Relaxed structures: Nb(110) on MgAl2O4(001) (spinel structure)

The metal film is strained to fit the substrate, and the learned potential PET-MAD placed it. DFT then relaxed the substrate's upper half and the film's two nearest planes, with the rest of the film rigid.

The substrate's slab alone (16 Al, 8 Mg and 32 O atoms), relaxed in r2SCAN+rVV10:
56
Lattice="5.7061 5.7061 0 -5.7061 5.7061 0 0 0 27.0223" pbc="T T F"
O 0 2.95 5.5
O 0.004 5.427 5.535
O -0.007 8.838 5.535
O -0.004 11.315 5.502
Mg -1.418 1.421 5.718
Mg 1.419 1.432 5.716
O -2.769 3.023 5.719
O 2.767 3.025 5.738
O -2.94 5.535 5.719
O 2.936 5.534 5.738
Al -1.378 4.291 5.783
Al 1.39 4.299 5.802
Al -1.391 9.967 5.802
Al 1.378 9.973 5.784
Mg -0.001 7.133 6.464
O -4.114 4.265 7.608
O -1.593 4.294 7.608
O 1.6 4.295 7.634
O 4.105 4.264 7.634
Al -2.826 5.7 7.714
O -4.065 7.128 7.731
O 4.064 7.136 7.731
Al 2.826 8.565 7.715
Al 2.828 5.705 7.757
O -1.541 7.128 7.762
O 1.539 7.137 7.762
Al -2.83 8.56 7.757
Mg 0 4.28 8.686
Mg 0 9.986 8.686
Al -1.424 1.452 9.616
O -2.848 5.819 9.613
O 2.85 5.922 9.643
Al -4.28 7.108 9.617
O -2.849 8.345 9.644
O 2.849 8.446 9.612
O 0.015 0.173 9.741
O -0.015 2.679 9.74
Al -1.42 7.106 9.66
Al 1.422 7.16 9.658
O -0.014 5.872 9.767
O 0.015 8.394 9.767
Mg -2.852 4.28 10.908
O -1.254 1.345 11.636
O 1.255 1.511 11.635
Al -0.019 2.888 11.571
Al -0.008 5.656 11.59
Al 0.015 8.608 11.591
Al 0.02 11.376 11.572
Mg 2.849 2.861 11.658
Mg 2.861 5.698 11.657
O 1.258 7.046 11.654
O -1.254 7.22 11.655
O -1.147 4.276 11.838
O 1.148 9.991 11.84
O 1.33 4.278 11.869
O -1.328 9.99 11.871

The strained film alone (36 Nb atoms), relaxed in r2SCAN+rVV10:
36
Lattice="5.7061 5.7061 0 -5.7061 5.7061 0 0 0 27.0223" pbc="T T F"
Nb -1.313 1.602 13.804
Nb 1.857 2.236 13.804
Nb -3.215 3.504 13.804
Nb -0.045 4.138 13.804
Nb 3.125 4.772 13.804
Nb -5.117 5.406 13.804
Nb -1.947 6.04 13.804
Nb 1.223 6.674 13.805
Nb -0.679 8.576 13.804
Nb 0.267 1.916 16.166
Nb -1.635 3.818 16.166
Nb 1.535 4.453 16.166
Nb 4.705 5.087 16.166
Nb -3.537 5.721 16.166
Nb -0.367 6.355 16.166
Nb 2.803 6.989 16.166
Nb -2.269 8.257 16.166
Nb 0.901 8.89 16.166
Nb -1.322 1.597 18.583
Nb 1.848 2.231 18.583
Nb -3.224 3.499 18.583
Nb -0.054 4.133 18.583
Nb 3.116 4.767 18.583
Nb -5.126 5.401 18.583
Nb -1.956 6.035 18.583
Nb 1.214 6.669 18.583
Nb -0.688 8.571 18.583
Nb 0.263 1.914 20.913
Nb -1.639 3.816 20.913
Nb 1.531 4.45 20.913
Nb 4.701 5.084 20.913
Nb -3.541 5.718 20.913
Nb -0.371 6.352 20.913
Nb 2.799 6.986 20.913
Nb -2.273 8.254 20.913
Nb 0.897 8.888 20.913
